Relaxed structures: Pm-3m RbMnF3(111) on P63/mmc MoSe2(0001)

2 cells of RbMnF3(111) on 6 of MoSe2(0001), with [1-10] along [1-100]; the film is strained by −3.5% and −3.5% in the plane and +2.5% along its normal. The learned potential PET-MAD placed the film on the substrate, for up to three pairs of terminations. DFT then relaxed up to 6 Å on each side of the interface, with the rest of the substrate held and the rest of the film rigid, and the same atoms of each slab alone.

The interface (48 F, 16 Mn, 24 Mo, 16 Rb and 48 Se atoms), relaxed in r2SCAN+rVV10:
152
Lattice="0 5.733 0 -9.9299 0 0 0 0 60.48" pbc="T T F"
Se -8.27 0.955 7.9
Se -4.96 0.955 7.9
Se -1.65 0.955 7.9
Se -9.925 3.822 7.9
Se -6.615 3.822 7.9
Se -3.305 3.822 7.9
Mo -9.927 1.91 9.555
Mo -6.617 1.91 9.555
Mo -3.307 1.91 9.555
Mo -8.272 4.777 9.555
Mo -4.962 4.777 9.555
Mo -1.652 4.777 9.555
Se -8.273 0.954 11.204
Se -4.963 0.954 11.204
Se -1.653 0.954 11.204
Se -9.928 3.821 11.204
Se -6.617 3.821 11.204
Se -3.308 3.821 11.204
Se -6.62 1.911 14.488
Se -3.31 1.911 14.488
Se 0 1.911 14.488
Se -8.275 4.777 14.488
Se -4.965 4.777 14.488
Se -1.655 4.777 14.488
Mo -8.275 0.956 16.148
Mo -4.965 0.956 16.148
Mo -1.655 0.956 16.148
Mo -6.62 3.822 16.148
Mo -3.31 3.822 16.148
Mo 0 3.822 16.148
Se -6.62 1.911 17.807
Se -3.31 1.911 17.807
Se 0 1.911 17.807
Se -8.275 4.777 17.807
Se -4.965 4.777 17.807
Se -1.655 4.777 17.807
Se -8.275 0.956 21.051
Se -4.965 0.956 21.051
Se -1.655 0.956 21.051
Se -6.62 3.822 21.051
Se -3.31 3.822 21.051
Se 0 3.822 21.051
Mo -6.62 1.911 22.711
Mo -3.31 1.911 22.711
Mo 0 1.911 22.711
Mo -8.275 4.777 22.711
Mo -4.965 4.777 22.711
Mo -1.655 4.777 22.711
Se -8.275 0.956 24.37
Se -4.965 0.956 24.37
Se -1.655 0.956 24.37
Se -6.62 3.822 24.37
Se -3.31 3.822 24.37
Se 0 3.822 24.37
Se -9.821 1.878 27.661
Se -6.516 1.87 27.665
Se -3.204 1.875 27.661
Se -8.168 4.742 27.662
Se -4.856 4.744 27.66
Se -1.552 4.737 27.666
Mo -8.173 0.917 29.324
Mo -4.856 0.919 29.321
Mo -1.543 0.919 29.314
Mo -9.821 3.787 29.321
Mo -6.508 3.785 29.314
Mo -3.208 3.783 29.324
Se -9.825 1.884 30.974
Se -6.521 1.873 30.979
Se -3.187 1.863 30.966
Se -8.151 4.73 30.966
Se -4.86 4.75 30.975
Se -1.557 4.74 30.979
F -4.646 2.824 33.279
F -9.607 5.69 33.282
Mn -6.208 2.744 34.285
Mn -1.241 5.611 34.285
F -7.949 2.737 35.198
F -2.984 5.603 35.195
Rb -2.981 2.742 35.408
Rb -7.945 5.608 35.413
F -5.542 1.325 35.593
F -0.594 1.283 35.626
F -5.558 4.149 35.625
F -0.578 4.192 35.594
Mn -9.507 2.74 36.663
Mn -4.541 5.606 36.662
F -8.606 1.31 37.895
F -3.641 1.306 37.891
F -8.606 4.173 37.892
F -3.641 4.176 37.894
Rb -6.158 2.74 38.031
Rb -1.193 5.606 38.031
F -1.132 2.745 38.056
F -6.097 5.611 38.055
Mn -2.855 2.74 39.195
Mn -7.819 5.606 39.195
F -6.994 1.306 40.47
F -2.029 1.306 40.47
Rb -9.476 2.739 40.47
F -4.511 2.739 40.47
F -6.994 4.173 40.47
F -2.029 4.173 40.47
F -9.476 5.606 40.47
Rb -4.511 5.606 40.47
Mn -6.166 2.739 41.712
Mn -1.201 5.606 41.712
F -5.338 1.306 42.955
F -0.374 1.306 42.955
F -7.821 2.739 42.955
Rb -2.856 2.739 42.955
F -5.338 4.173 42.955
F -0.374 4.173 42.955
Rb -7.821 5.606 42.955
F -2.856 5.606 42.955
Mn -9.476 2.739 44.197
Mn -4.511 5.606 44.197
F -8.649 1.306 45.439
F -3.683 1.306 45.439
Rb -6.166 2.739 45.439
F -1.201 2.739 45.439
F -8.649 4.173 45.439
F -3.683 4.173 45.439
F -6.166 5.606 45.439
Rb -1.201 5.606 45.439
Mn -2.856 2.739 46.681
Mn -7.821 5.606 46.681
F -6.994 1.304 47.83
F -2.029 1.308 47.828
Rb -9.491 2.739 47.801
F -6.994 4.175 47.828
F -2.029 4.17 47.83
Rb -4.527 5.606 47.8
F -4.506 2.737 47.885
F -9.471 5.604 47.885
Mn -6.164 2.74 49.018
Mn -1.199 5.607 49.018
F -7.818 2.738 50.122
F -2.853 5.605 50.122
F -5.455 1.271 50.27
F -0.49 1.343 50.27
Rb -2.946 2.741 50.313
F -0.49 4.138 50.269
F -5.455 4.209 50.269
Rb -7.911 5.607 50.313
Mn -9.375 2.742 51.339
Mn -4.41 5.608 51.339
F -3.867 1.259 52.528
F -8.837 1.358 52.53
F -8.832 4.127 52.528
F -3.873 4.224 52.531
Rb -6.215 2.742 52.726
Rb -1.251 5.608 52.726

The strained slab of Pm-3m RbMnF3(111) alone (48 F, 16 Mn and 16 Rb atoms), relaxed in r2SCAN+rVV10:
80
Lattice="0 5.733 0 -9.9299 0 0 0 0 33.6" pbc="T T F"
F -4.658 2.726 6.972
F -9.62 5.593 6.975
Mn -6.149 2.73 8.062
Mn -1.183 5.597 8.062
F -7.888 2.732 8.974
F -2.923 5.598 8.972
Rb -2.954 2.731 9.153
Rb -7.918 5.597 9.156
F -5.503 1.315 9.383
F -0.537 1.281 9.382
F -5.501 4.148 9.38
F -0.538 4.182 9.384
Mn -9.461 2.731 10.434
Mn -4.495 5.598 10.433
F -8.565 1.298 11.653
F -3.6 1.299 11.654
F -8.565 4.165 11.654
F -3.6 4.164 11.652
Rb -6.12 2.732 11.799
F -1.092 2.731 11.822
F -6.057 5.598 11.821
Rb -1.156 5.598 11.799
Mn -2.814 2.732 12.955
Mn -7.779 5.599 12.955
F -6.955 1.3 14.227
F -1.99 1.3 14.227
Rb -9.438 2.733 14.227
F -4.473 2.733 14.227
F -6.955 4.166 14.227
F -1.99 4.166 14.227
F -9.438 5.599 14.227
Rb -4.473 5.599 14.227
Mn -6.128 2.733 15.469
Mn -1.163 5.599 15.469
F -5.3 1.3 16.711
F -0.335 1.3 16.711
F -7.783 2.733 16.711
Rb -2.818 2.733 16.711
F -5.3 4.166 16.711
F -0.335 4.166 16.711
Rb -7.783 5.599 16.711
F -2.818 5.599 16.711
Mn -9.438 2.733 17.954
Mn -4.473 5.599 17.954
F -8.61 1.3 19.196
F -3.645 1.3 19.196
Rb -6.128 2.733 19.196
F -1.163 2.733 19.196
F -8.61 4.166 19.196
F -3.645 4.166 19.196
F -6.128 5.599 19.196
Rb -1.163 5.599 19.196
Mn -2.818 2.733 20.438
Mn -7.783 5.599 20.438
F -6.955 1.297 21.587
F -1.99 1.302 21.585
Rb -9.453 2.733 21.558
F -4.468 2.731 21.642
F -6.955 4.168 21.585
F -1.99 4.164 21.587
F -9.432 5.598 21.642
Rb -4.488 5.599 21.557
Mn -6.126 2.734 22.775
Mn -1.161 5.601 22.775
F -7.779 2.732 23.879
F -2.814 5.598 23.879
F -5.416 1.265 24.026
F -0.451 1.337 24.027
F -0.452 4.132 24.026
F -5.416 4.203 24.026
Rb -2.907 2.735 24.069
Rb -7.872 5.601 24.069
Mn -9.337 2.736 25.096
Mn -4.372 5.602 25.095
F -3.829 1.253 26.285
F -8.799 1.352 26.287
F -8.794 4.121 26.285
F -3.834 4.218 26.287
Rb -6.177 2.735 26.483
Rb -1.212 5.602 26.483

The interface (48 F, 16 Mn, 24 Mo, 16 Rb and 48 Se atoms), relaxed in r2SCAN+rVV10:
152
Lattice="0 5.733 0 -9.9299 0 0 0 0 60.48" pbc="T T F"
Se -8.27 0.955 7.575
Se -4.96 0.955 7.575
Se -1.65 0.955 7.575
Se -9.925 3.822 7.575
Se -6.615 3.822 7.575
Se -3.305 3.822 7.575
Mo -9.927 1.91 9.23
Mo -6.617 1.91 9.23
Mo -3.307 1.91 9.23
Mo -8.272 4.777 9.23
Mo -4.962 4.777 9.23
Mo -1.652 4.777 9.23
Se -8.273 0.954 10.879
Se -4.963 0.954 10.879
Se -1.653 0.954 10.879
Se -9.928 3.821 10.879
Se -6.617 3.821 10.879
Se -3.308 3.821 10.879
Se -6.62 1.911 14.164
Se -3.31 1.911 14.164
Se 0 1.911 14.164
Se -8.275 4.777 14.164
Se -4.965 4.777 14.164
Se -1.655 4.777 14.164
Mo -8.275 0.956 15.823
Mo -4.965 0.956 15.823
Mo -1.655 0.956 15.823
Mo -6.62 3.822 15.823
Mo -3.31 3.822 15.823
Mo 0 3.822 15.823
Se -6.62 1.911 17.482
Se -3.31 1.911 17.482
Se 0 1.911 17.482
Se -8.275 4.777 17.482
Se -4.965 4.777 17.482
Se -1.655 4.777 17.482
Se -8.275 0.956 20.727
Se -4.965 0.956 20.727
Se -1.655 0.956 20.727
Se -6.62 3.822 20.727
Se -3.31 3.822 20.727
Se 0 3.822 20.727
Mo -6.62 1.911 22.386
Mo -3.31 1.911 22.386
Mo 0 1.911 22.386
Mo -8.275 4.777 22.386
Mo -4.965 4.777 22.386
Mo -1.655 4.777 22.386
Se -8.275 0.956 24.045
Se -4.965 0.956 24.045
Se -1.655 0.956 24.045
Se -6.62 3.822 24.045
Se -3.31 3.822 24.045
Se 0 3.822 24.045
Se -6.648 1.926 27.284
Se -3.34 1.926 27.285
Se -0.029 1.929 27.284
Se -8.305 4.793 27.285
Se -4.994 4.795 27.284
Se -1.683 4.793 27.284
Mo -8.307 0.973 28.94
Mo -4.995 0.969 28.942
Mo -1.68 0.972 28.939
Mo -6.645 3.839 28.939
Mo -3.342 3.84 28.94
Mo -0.03 3.836 28.942
Se -6.661 1.929 30.587
Se -3.328 1.929 30.586
Se -0.029 1.924 30.61
Se -8.293 4.796 30.586
Se -4.994 4.79 30.61
Se -1.696 4.796 30.587
F -7.443 0.4 33.65
Rb -5.017 1.815 33.579
F -7.444 3.259 33.648
F -2.467 3.26 33.641
Rb -0.052 4.683 33.579
F -2.489 0.386 33.655
Mn -1.796 1.823 34.783
Mn -6.761 4.692 34.783
Rb -8.265 1.823 35.949
Rb -3.3 4.687 35.949
F -5.761 0.34 35.964
F -0.794 0.426 35.969
F -0.798 3.207 35.965
F -5.76 3.291 35.97
F -3.339 1.825 36.119
F -8.303 4.689 36.12
Mn -5.04 1.825 37.276
Mn -0.076 4.691 37.276
F -9.197 0.386 38.541
F -4.234 0.397 38.535
F -6.731 1.823 38.472
Rb -1.728 1.823 38.517
F -9.2 3.265 38.538
F -4.232 3.252 38.542
Rb -6.693 4.689 38.517
F -1.767 4.69 38.472
Mn -8.352 1.822 39.78
Mn -3.387 4.688 39.78
F -7.524 0.388 41.022
F -2.559 0.388 41.022
Rb -5.042 1.822 41.022
F -0.077 1.822 41.022
F -7.524 3.255 41.022
F -2.559 3.255 41.022
F -5.042 4.688 41.022
Rb -0.077 4.688 41.022
Mn -1.732 1.822 42.264
Mn -6.697 4.688 42.264
F -5.869 0.388 43.507
F -0.904 0.388 43.507
Rb -8.352 1.822 43.507
F -3.387 1.822 43.507
F -5.869 3.255 43.507
F -0.904 3.255 43.507
F -8.352 4.688 43.507
Rb -3.387 4.688 43.507
Mn -5.042 1.822 44.749
Mn -0.077 4.688 44.749
F -9.179 0.388 45.991
F -4.214 0.388 45.991
F -6.697 1.822 45.991
Rb -1.732 1.822 45.991
F -9.179 3.255 45.991
F -4.214 3.255 45.991
Rb -6.697 4.688 45.991
F -1.732 4.688 45.991
Mn -8.352 1.822 47.233
Mn -3.387 4.688 47.233
Rb -5.036 1.821 48.303
F -0.095 1.82 48.316
F -5.059 4.686 48.316
Rb -0.073 4.688 48.303
F -7.56 0.392 48.452
F -2.593 0.383 48.455
F -7.558 3.249 48.455
F -2.595 3.259 48.452
Mn -1.712 1.823 49.562
Mn -6.678 4.689 49.562
F -5.756 0.353 50.635
F -0.79 0.427 50.634
F -0.791 3.219 50.636
F -5.755 3.294 50.635
Rb -8.228 1.823 51.018
F -3.35 1.821 50.953
F -8.316 4.687 50.953
Rb -3.263 4.689 51.02
Mn -5.065 1.824 51.747
Mn -0.1 4.691 51.747
F -6.226 1.821 53.11
F -1.26 4.689 53.109

The strained slab of Pm-3m RbMnF3(111) alone (48 F, 16 Mn and 16 Rb atoms), relaxed in r2SCAN+rVV10:
80
Lattice="0 5.733 0 -9.9299 0 0 0 0 33.6" pbc="T T F"
Rb -5.045 1.824 6.919
Rb -0.08 4.69 6.919
F -7.475 0.395 7.101
F -2.511 0.385 7.1
F -7.476 3.252 7.1
F -2.51 3.262 7.101
Mn -1.807 1.823 8.232
Mn -6.772 4.69 8.232
F -5.742 0.351 9.38
F -0.778 0.429 9.379
Rb -8.262 1.823 9.408
F -0.777 3.218 9.38
F -5.742 3.296 9.379
Rb -3.297 4.69 9.408
F -3.317 1.823 9.587
F -8.282 4.69 9.587
Mn -5.047 1.823 10.686
Mn -0.082 4.69 10.686
F -6.723 1.823 11.883
F -1.758 4.69 11.883
F -9.208 0.38 11.956
F -4.243 0.4 11.956
Rb -1.731 1.823 11.958
F -4.243 3.247 11.956
F -9.208 3.266 11.956
Rb -6.696 4.69 11.958
Mn -8.368 1.823 13.158
Mn -3.403 4.69 13.158
F -7.54 0.39 14.401
F -2.575 0.39 14.401
Rb -5.058 1.823 14.401
F -0.093 1.823 14.401
F -7.54 3.257 14.401
F -2.575 3.257 14.401
F -5.058 4.69 14.401
Rb -0.093 4.69 14.401
Mn -1.748 1.823 15.643
Mn -6.713 4.69 15.643
F -5.885 0.39 16.885
F -0.92 0.39 16.885
Rb -8.368 1.823 16.885
F -3.403 1.823 16.885
F -5.885 3.257 16.885
F -0.92 3.257 16.885
F -8.368 4.69 16.885
Rb -3.403 4.69 16.885
Mn -5.058 1.823 18.127
Mn -0.093 4.69 18.127
F -9.195 0.39 19.37
F -4.23 0.39 19.37
F -6.713 1.823 19.37
Rb -1.748 1.823 19.37
F -9.195 3.257 19.37
F -4.23 3.257 19.37
Rb -6.713 4.69 19.37
F -1.748 4.69 19.37
Mn -8.368 1.823 20.612
Mn -3.403 4.69 20.612
Rb -5.052 1.823 21.682
F -0.11 1.822 21.694
F -5.075 4.688 21.694
Rb -0.089 4.689 21.682
F -7.576 0.394 21.83
F -2.609 0.385 21.834
F -7.574 3.251 21.834
F -2.61 3.261 21.831
Mn -1.728 1.825 22.94
Mn -6.694 4.691 22.94
F -5.772 0.354 24.013
F -0.806 0.429 24.013
F -0.807 3.22 24.014
F -5.771 3.296 24.013
F -3.366 1.823 24.331
F -8.332 4.689 24.331
Rb -8.244 1.825 24.396
Rb -3.279 4.691 24.398
Mn -5.081 1.826 25.125
Mn -0.115 4.693 25.125
F -6.241 1.823 26.488
F -1.276 4.691 26.488
